Relaxed structures: amorphous Hf59Si15Al13La13 oxide

A learned potential made each cell by melting and quenching, and DFT then relaxed it at 0 K.

A cell of the glass, with its volume free (Al5Hf21La5O67Si5), relaxed in r2SCAN+rVV10:
103
Lattice="10.9404 0 0 0 10.9404 0 0 0 10.9404" pbc="T T T"
O 2.172 8.034 0.091
O 10.49 8.023 0.253
O 7.412 7.019 0.449
O 8.041 9.793 0.36
O 6.054 3.934 0.614
O 8.767 1.605 0.669
O 0.279 2.863 0.676
O 1.649 5.235 0.804
Si 1.74 3.595 0.855
Si 0.898 8.335 1.07
Hf 10.9 0.916 1.361
O 5.645 9.926 1.406
Hf 7.258 0.542 1.477
O 4.006 5.642 1.613
Hf 7.091 8.43 1.85
O 0.563 9.793 1.773
O 9.679 5.953 1.928
Al 5.336 4.606 2.096
O 4.306 0.913 2.235
La 8.802 3.653 2.184
O 1.088 7.394 2.437
O 2.11 3.545 2.49
Si 4.517 10.311 2.545
O 1.571 0.948 2.625
O 3.211 9.33 2.707
O 7.047 2.013 2.815
O 5.512 7.638 2.757
Hf 2.121 5.569 2.949
O 7.817 10.236 2.861
O 9.91 1.637 2.959
O 6.771 4.912 3.128
O 4.666 3.499 3.274
Hf 3.221 2.037 3.544
O 8.106 7.693 3.481
Hf 10.134 7.078 3.586
Hf 1.389 10.063 3.741
O 5.103 10.052 4.102
O 0.504 5.496 4.163
O 3.451 6.13 4.294
Hf 4.239 7.987 4.265
Hf 6.327 2.946 4.488
O 8.527 3.402 4.601
O 10.582 8.894 4.571
Hf 7.079 6.182 4.72
O 2.806 0.273 4.793
O 4.955 1.608 4.926
Hf 9.652 1.759 4.896
O 9.11 5.953 4.882
O 2.166 8.418 4.922
O 0.314 0.372 5.04
La 7.247 9.669 5.131
O 2.568 2.88 5.283
O 5.882 7.634 5.351
O 5.944 4.65 5.703
Al 4.393 0.102 5.781
O 0.052 2.846 5.824
O 8.81 0.267 5.869
Hf 10.458 4.782 5.964
Hf 1.68 1.41 6.434
O 3.98 9.222 6.367
O 7.016 2.46 6.503
Si 2.415 8.799 6.481
Hf 10.307 9.976 6.48
La 3.546 4.31 6.781
O 1.328 5.01 6.849
O 7.534 6.2 6.827
O 8.661 8.796 6.848
O 5.921 10.776 6.797
O 1.45 10.015 6.914
O 10.431 6.644 7.071
O 3.528 0.809 7.223
Hf 7.167 4.287 7.418
O 9.15 4.097 7.466
Al 8.83 7.175 7.458
O 0.013 0.861 7.713
O 2.329 7.759 7.699
O 2.016 2.685 8.037
Hf 6.362 1.304 8.067
O 4.894 2.988 8.204
Hf 1.089 6.242 8.333
O 10.462 9.4 8.559
O 8.117 0.495 8.762
La 4.372 9.492 8.888
O 6.656 8.853 9.027
Al 0.707 10.688 8.991
O 2.829 5.509 9.12
Hf 3.393 1.82 9.196
O 7.285 2.982 9.211
O 8.56 7.301 9.202
La 9.759 2.41 9.338
O 6.582 5.383 9.251
Hf 8.519 9.598 9.396
O 2.384 10.937 9.483
O 5.13 0.647 9.554
O 10.793 5.505 9.682
Al 6.648 7.19 9.748
O 4.883 7.352 10.097
Si 7.002 4.179 10.302
O 10.742 0.409 10.358
O 8.536 4.434 10.809
Hf 3.317 6.384 10.814
O 2.833 2.877 10.869
Hf 9.463 6.338 10.879

A cell of the glass, with its volume free (Al4Hf21La4O66Si6), relaxed in r2SCAN+rVV10:
101
Lattice="10.9501 0 0 0 10.9501 0 0 0 10.9501" pbc="T T T"
Hf 5.553 9.752 0.035
La 1.527 4.556 0.135
O 10.558 7.894 0.236
O 7.471 10.509 0.205
O 0.711 2 0.266
O 0.39 10.412 0.353
Hf 9.361 9.576 0.499
Hf 7.738 1.61 0.608
O 3.417 9.034 0.555
Hf 4.667 2.399 0.669
O 9.846 5.489 0.787
O 2.666 6.613 0.827
Si 0.195 0.809 1.277
O 5.505 6.399 1.315
O 9.503 0.655 1.391
O 3.498 1.107 1.651
O 6.16 1.366 1.869
O 8.56 8.317 1.997
Hf 2.357 8.198 2.146
O 5.659 9.661 2.073
O 5.334 3.733 2.192
O 2.72 4.237 2.24
Hf 10.221 6.943 2.163
O 8.085 2.917 2.311
Hf 4.312 5.481 2.608
O 0.503 8.557 2.601
O 0.873 0.716 2.704
O 0.205 3.44 2.702
O 0.903 5.919 2.81
Hf 4.735 0.374 3.058
Al 6.552 2.887 3.203
Al 9.488 3.448 3.222
Si 1.398 4.408 3.233
Hf 7.077 8.959 3.263
O 3.171 9.757 3.284
O 9.196 5.215 3.462
O 3.38 7.139 3.509
O 8.045 10.496 3.884
O 5.893 7.782 4.246
Hf 1.765 0.044 4.31
O 5.896 1.691 4.273
O 5.136 5.257 4.368
O 3.451 1.102 4.51
O 9.917 7.353 4.511
O 9.323 2.316 4.614
Al 9.125 0.564 4.69
O 1.932 4.186 4.706
O 5.267 10.22 4.836
Si 9.19 5.945 4.912
Hf 4.161 8.538 4.869
O 7.168 3.821 4.958
O 10.676 10.675 5.028
Si 6.358 5.199 5.376
O 7.648 6.278 5.377
O 1.845 9.221 5.426
O 1.451 1.608 5.78
Hf 10.84 8.662 5.85
Hf 4.965 1.229 6.011
Al 2.338 3.182 6.07
O 9.848 5.027 6.071
O 8.801 0.683 6.475
O 3.968 2.82 6.642
Hf 8.278 2.883 6.595
O 8.76 8.57 6.716
O 4.579 8.24 6.822
Hf 0.056 0.856 6.92
O 5.882 5.386 6.905
O 6.522 2.018 7.092
O 0.4 7.237 7.131
O 1.735 4.169 7.366
O 4.207 10.876 7.394
O 10.165 2.6 7.458
O 10.682 9.847 7.594
Hf 0.211 5.252 7.687
La 7.37 7.052 7.832
Si 4.897 9.485 7.807
Hf 8.471 10.207 7.95
O 6.53 9.626 8.006
O 8.023 4.085 8.15
O 1.03 1.121 8.628
La 5.389 3.729 8.555
O 9.512 6.37 8.815
Hf 10.876 8.031 9.105
O 9.062 0.743 9.235
O 1.695 8.938 9.305
O 4.339 9.089 9.282
O 10.777 4.174 9.415
O 1.378 6.349 9.366
Hf 10.432 2.156 9.51
O 9.077 9.024 9.51
O 4.604 6.292 9.687
Hf 2.993 7.541 9.99
La 2.52 0.052 10.064
Hf 8.892 4.866 10.133
O 6.976 5.513 10.126
O 3.548 3.426 10.34
O 4.806 0.546 10.416
O 6.487 8.01 10.409
O 6.365 2.658 10.482
Si 5.871 6.544 10.708
O 9.023 2.954 10.755

A cell of the glass, with its volume free (Al5Hf21La5O67Si5), relaxed in r2SCAN+rVV10:
103
Lattice="11.0603 0 0 0 11.0603 0 0 0 11.0603" pbc="T T T"
O 0.946 2.441 0.038
O 7.183 3.904 0.003
O 7.777 9.095 0.218
Hf 0.35 6.633 0.294
O 1.475 11.016 0.365
O 3.891 1.845 0.601
O 2.632 6.587 0.63
Al 8.698 10.544 0.76
O 9.516 2.903 0.896
O 4.511 4.893 0.891
Hf 7.854 7.107 0.985
Si 11.057 3.244 1.099
O 0.391 4.791 1.143
O 7.577 0.807 1.301
Hf 5.563 0.693 1.572
Hf 2.218 1.429 1.714
Hf 7.845 3.4 1.824
Hf 0.77 9.486 1.806
O 5.745 7.223 1.867
O 9.873 10.034 1.93
O 0.18 7.412 2.074
O 5.917 2.654 2.235
Al 4.491 3.709 2.179
O 8.222 5.389 2.26
Hf 3.765 6.639 2.333
O 2.707 8.552 2.341
O 0.498 2.519 2.498
O 2.861 3.231 2.596
O 8.142 8.209 2.671
O 5.501 9.938 2.659
O 3.941 0.807 2.802
O 1.751 10.93 2.939
O 4.716 5.028 3.375
O 2.167 5.89 3.498
Hf 3.571 10.008 3.476
Hf 6.334 8.163 3.598
O 8.273 3.311 3.833
Hf 1.353 3.935 3.79
O 0.202 9.117 3.828
Hf 9.311 9.409 3.955
O 9.567 0.448 4.149
O 10.822 5.122 4.123
Hf 0.557 7.119 4.069
O 4.371 7.987 4.212
Hf 8.787 5.392 4.353
O 9.63 7.253 4.646
O 6.861 6.275 4.654
Al 5.564 5.101 4.863
O 7.392 9.228 4.898
Si 10.573 1.058 5.248
O 0.284 2.539 5.201
O 2.563 3.71 5.377
O 3.913 10.678 5.4
Hf 7.725 2.292 5.529
O 6.024 3.514 5.483
O 6.642 0.514 5.603
O 1.567 8.092 5.601
O 0.687 0.084 5.835
O 8.844 4.301 6.133
O 4.424 5.532 6.163
O 9.607 9.639 6.152
Si 5.237 0.036 6.303
O 9.454 1.514 6.41
La 3.695 7.935 6.521
Si 3.057 4.696 6.556
La 2.438 1.442 6.781
O 1.997 5.843 6.918
Hf 0.434 9.299 6.877
Hf 7.754 9.703 6.879
O 5.502 9.674 7.076
O 4.776 1.299 7.204
Hf 10.31 3.26 7.288
O 7.289 2.419 7.498
Hf 5.54 3.364 7.515
O 3.468 3.629 7.683
O 10.751 7.659 7.774
O 2.318 9.234 7.784
O 7.495 8.04 7.88
O 0.838 2.298 8.049
Al 0.714 6.289 8.012
O 10.628 5.013 8.191
O 6.453 4.911 8.345
La 8.488 6.156 8.566
O 7.478 10.701 8.565
O 0.386 10.584 8.653
O 9.633 2.54 9.011
O 2.945 0.591 9.217
O 4.158 6.086 9.362
O 5.237 2.814 9.515
O 1.557 6.541 9.529
Hf 0.018 1.258 9.695
La 7.629 1.654 9.733
La 6.107 9.053 9.661
Hf 2.001 9.872 9.724
Al 4.262 1.407 10.015
O 3.536 8.486 10.049
Si 3.05 6.912 10.154
Hf 5.618 4.903 10.275
O 6.739 6.649 10.411
O 9.534 0.353 10.548
O 5.481 0.195 10.614
O 9.471 6.639 10.843
O 0.82 8.636 10.942

A cell of the glass, with its volume free (Al5Hf21La5O67Si5), relaxed in r2SCAN+rVV10:
103
Lattice="11.0479 0 0 0 11.0479 0 0 0 11.0479" pbc="T T T"
O 4.32 2.93 0.159
O 3.654 6.69 0.229
O 9.356 7.523 0.245
La 6.502 2.311 0.763
O 5.078 9.769 0.821
Al 0.276 4.032 1.031
O 6.61 7.286 1.004
O 2.096 10.915 1.085
Hf 2.891 1.795 1.224
O 7.549 0.1 1.337
O 0.39 5.776 1.28
Hf 1.964 7.03 1.278
O 10.009 0.951 1.541
O 1.86 3.49 1.533
Hf 5.054 6.218 1.743
O 0.422 8.339 1.664
Hf 7.132 9.171 1.684
O 4.67 1.043 2.02
O 5.863 4.418 1.977
Hf 9.828 7.114 2.267
Si 4.697 10.482 2.261
O 8.035 2.836 2.443
O 10.582 3.28 2.478
Si 9.468 2.066 2.607
O 8.776 8.784 2.736
O 3.218 6.792 2.757
La 0.741 10.467 2.872
O 1.965 1.396 3.077
O 8.732 5.635 3.118
O 3.411 9.953 3.094
O 5.979 9.958 3.156
Hf 7.094 4.556 3.621
O 5.92 6.489 3.557
Hf 1.257 3.121 3.73
O 10.866 6.889 3.945
O 2.782 4.312 4.006
O 9.654 1.34 4.062
O 1.54 8.93 4.696
O 10.935 4.264 4.856
O 7.973 3.296 5.009
La 1.991 6.611 4.956
Hf 3.419 9.698 5.086
La 7.491 10.739 5.084
O 5.536 4.32 5.162
Hf 9.668 5.766 5.193
O 0.819 1.997 5.441
Al 3.831 4 5.37
O 7.62 5.779 5.436
O 4.976 -0.001 5.497
Hf 5.928 7.03 5.528
O 4.063 7.846 5.466
O 6.837 8.66 5.532
O 3.637 2.319 5.78
Hf 9.893 2.578 5.87
O 2.221 10.867 6.151
Si 4.712 1.286 6.442
O 2.928 5.05 6.455
O 9.108 9.636 6.528
O 10.591 6.901 6.566
O 8.652 1.215 6.679
Hf 7.075 4.064 6.708
O 6.175 1.932 6.791
O 9.273 4.41 6.814
La 0.454 9.281 6.949
Hf 1.73 1.529 7.202
O 6 5.887 7.382
O 10.871 2.497 7.723
O 2.278 7.845 7.709
O 3.883 0.933 7.808
Si 8.255 9.536 7.899
O 6.751 10.313 7.911
Al 2.28 4.865 8.058
O 2.493 3.145 8.323
Al 10.47 6.58 8.301
O 1.006 0.076 8.42
Hf 7.591 1.267 8.4
O 7.883 3.281 8.448
O 5.27 3.733 8.406
O 8.044 8.027 8.369
O 0.608 5.245 8.515
Si 5.297 5.321 8.759
Hf 9.88 3.852 8.891
O 3.69 5.698 8.902
O 8.931 10.67 8.916
O 10.752 8.138 8.994
O 9.124 5.794 9.205
Hf 4.101 2.319 9.324
O 5.394 8.018 9.296
Hf 3.329 7.752 9.352
O 3.564 9.818 9.569
O 5.798 1.024 9.694
Hf 5.589 9.935 9.784
O 6.268 5.578 10.024
Hf 7.643 7.118 10.072
Hf 1.759 10.558 10.194
O 2.535 1.378 10.278
O 8.385 1.706 10.283
O 1.704 8.267 10.601
O 7.461 9.344 10.65
O 10.546 3.524 10.67
Al 10.865 8.377 10.735
O 10.844 10.137 10.862
Hf 9.023 0.01 11.001

A cell of the glass, with its volume free (Al4Hf21La4O66Si6), relaxed in r2SCAN+rVV10:
101
Lattice="11.029 0 0 0 11.029 0 0 0 11.029" pbc="T T T"
O 1.469 5.977 0.099
La 2.379 10.142 0.117
O 1.788 3.474 0.223
O 8.123 3.001 0.253
O 4.734 10.639 0.266
Hf 8.401 1.042 0.401
Si 1.011 2.038 0.362
Al 8.718 6.503 0.551
O 5.376 7.432 0.575
O 10.436 2.099 0.686
Hf 9.702 9.309 0.834
Al 5.105 1.408 1
O 8.089 8.145 0.957
Hf 5.672 5.046 1.182
O 6.722 0.909 1.46
O 1.788 1.126 1.471
O 5.338 3.152 1.531
Hf 9.545 3.902 1.472
O 0.494 9.447 1.533
O 3.787 5.719 1.691
O 2.785 8.486 1.654
Al 4.135 7.452 1.817
Hf 1.985 4.818 1.893
O 8.828 10.694 1.882
O 9.155 5.843 2.177
La 6.622 9.599 2.364
O 4.277 1.009 2.554
O 0.219 3.857 2.587
Al 2.706 1.57 2.906
O 8.138 3.371 2.928
O 1.433 6.307 3.013
Hf 1.197 8.24 2.957
O 6.102 5.453 3.07
O 2.586 3.313 3.171
O 4.908 8.127 3.225
O 7.517 7.847 3.735
La 5.881 2.385 3.833
O 10.376 7.964 3.863
O 10.027 1.971 4.121
Hf 8.912 6.527 4.086
O 6.392 0.001 4.327
Si 8.914 3.166 4.323
O 1.756 1.196 4.354
Hf 0.812 3.071 4.425
Hf 5.752 6.851 4.524
O 1.524 9.235 4.591
O 9.761 4.485 4.771
O 3.896 6.182 5.122
O 7.929 2.492 5.415
O 10.294 10.413 5.423
O 1.637 4.579 5.532
O 7.359 5.968 5.522
O 4.363 2.253 5.602
O 3.898 10.219 5.75
Hf 2.086 10.748 5.791
Hf 10.849 8.56 5.865
Hf 9.377 0.988 5.995
Si 2.571 5.853 5.962
O 9.671 6.9 6.013
Hf 5.885 10.334 6.039
O 6.258 8.377 6.086
O 1.487 7.116 6.217
O 11.017 2.428 6.319
O 7.689 0.046 6.843
Si 3.918 1.882 7.085
La 10.633 4.971 7.136
O 2.374 1.276 7.239
Hf 7.741 7.116 7.165
O 1.285 9.469 7.213
O 5.003 0.722 7.628
O 3.004 5.804 7.552
O 9.101 8.672 7.617
O 10.027 0.554 7.892
Hf 2.33 7.911 8.146
O 4.005 3.12 8.171
Hf 0.443 2.003 8.289
O 8.707 5.692 8.252
O 6.196 6.642 8.349
O 1.319 3.783 8.488
Hf 8.533 10.327 8.557
O 9.781 3.145 8.676
O 0.799 6.436 8.773
O 6.553 3.458 8.934
O 3.947 9.284 8.913
O 6.627 9.299 9.045
Si 5.066 3.232 9.417
Hf 5.427 10.91 9.435
Hf 2.562 4.982 9.466
Hf 8.297 4.203 9.557
O 3.432 6.907 9.607
Hf 5.277 7.728 9.621
O 7.314 0.613 9.748
O 1.295 8.496 9.886
O 1.203 1.168 10.015
O 4.854 1.831 10.256
O 4.434 4.474 10.278
Si 0.591 7.056 10.28
O 9.541 10.528 10.345
O 9.722 5.019 10.87
O 10.187 7.444 10.888
O 7.268 5.567 11.017

A cell of the glass, with its volume free (Al5Hf21La5O67Si5), relaxed in r2SCAN+rVV10:
103
Lattice="10.8742 0 0 0 10.8742 0 0 0 10.8742" pbc="T T T"
O 1.129 0.785 0.016
O 0.133 3.22 0.055
O 9.275 8.97 0.296
O 8.608 5.163 0.412
Hf 1.959 2.774 0.605
O 2.102 4.937 0.608
O 5.51 7.022 0.552
O 4.216 3.236 0.845
Hf 7.319 8.778 0.805
Al 7.05 5.811 0.995
O 0.915 9.358 0.978
Al 5.442 1.904 1.088
Hf 10.218 10.74 1.121
Hf 4.232 5.379 1.151
La 9.083 3.165 1.468
La 10.281 6.873 1.651
O 3.436 9.118 1.756
O 7.909 7.16 1.94
O 4.715 0.561 2.015
O 6.735 2.513 2.032
O 8.212 10.454 2.126
O 10.542 1.51 2.246
O 6.007 5.298 2.392
O 6.047 8.937 2.375
Si 4.72 9.81 2.398
Al 1.844 9.324 2.479
O 2.167 2.429 2.63
O 10.485 4.956 2.652
O 3.342 5.37 2.899
O 1.265 7.818 3.182
O 10.37 10.073 3.261
O 2.05 10.796 3.465
O 8.234 4.113 3.559
Si 8.833 10.491 3.646
Hf 6.298 3.642 3.661
O 4.388 2.962 3.903
Hf 3.713 1.055 4.044
Hf 2.481 3.986 4.002
O 4.576 10.005 4.028
Hf 0.555 1.301 4.093
La 6.854 7.225 4.079
O 9.027 1.127 4.378
O 0.477 3.349 4.594
Hf 9.813 4.711 4.564
O 9.07 6.771 4.64
Si 1.709 7.287 4.652
O 8.009 9.617 4.719
O 1.356 5.708 4.788
O 3.234 7.776 4.922
O 6.707 2.232 5.086
O 6.072 5.2 5.121
O 2.371 1.966 5.163
Si 8.199 1.954 5.619
O 0.347 0.314 5.839
O 0.677 7.945 5.777
Hf 4.254 9.21 5.904
O 9.044 3.26 5.99
O 3.122 4.408 5.962
O 3.929 0.333 6.058
O 6.121 8.618 6.147
Al 9.788 7.266 6.204
O 10.281 5.533 6.484
Hf 4.962 4.834 6.662
Hf 1.218 4.759 6.838
O 9.641 9.024 6.828
Hf 7.676 9.776 6.791
O 8.066 0.876 6.872
Hf 0.77 9.709 6.972
Hf 2.928 1.746 7.241
O 1.285 2.808 7.248
O 2.762 8.963 7.282
O 4.586 6.626 7.457
O 4.58 2.951 7.612
O 8.659 7.052 7.679
O 2.06 6.264 7.853
O 5.942 10.683 8.117
O 1.797 0.332 8.195
O 6.242 4.828 8.284
Al 3.249 7.566 8.266
O 0.378 4.564 8.744
La 8.842 4.959 8.832
O 8.284 9.96 8.759
O 8.515 2.659 8.894
La 10.863 1.985 8.981
O 4.862 8.415 9.013
O 0.229 9.448 8.955
Hf 9.376 8.312 9.166
Hf 7.557 0.969 9.269
Hf 5.716 6.538 9.382
Si 5.182 9.975 9.388
O 2.87 2.661 9.584
Hf 4.794 3.499 9.574
O 3.878 5.47 9.791
Hf 1.491 5.893 9.806
O 2.356 7.856 9.824
O 3.799 10.616 9.874
O 7.526 7.415 9.98
O 10.577 6.808 10.054
Hf 1.934 9.927 10.053
O 5.956 1.895 10.237
O 6.283 10.134 10.593
O 9.037 0.869 10.669
O 6.066 4.779 10.72
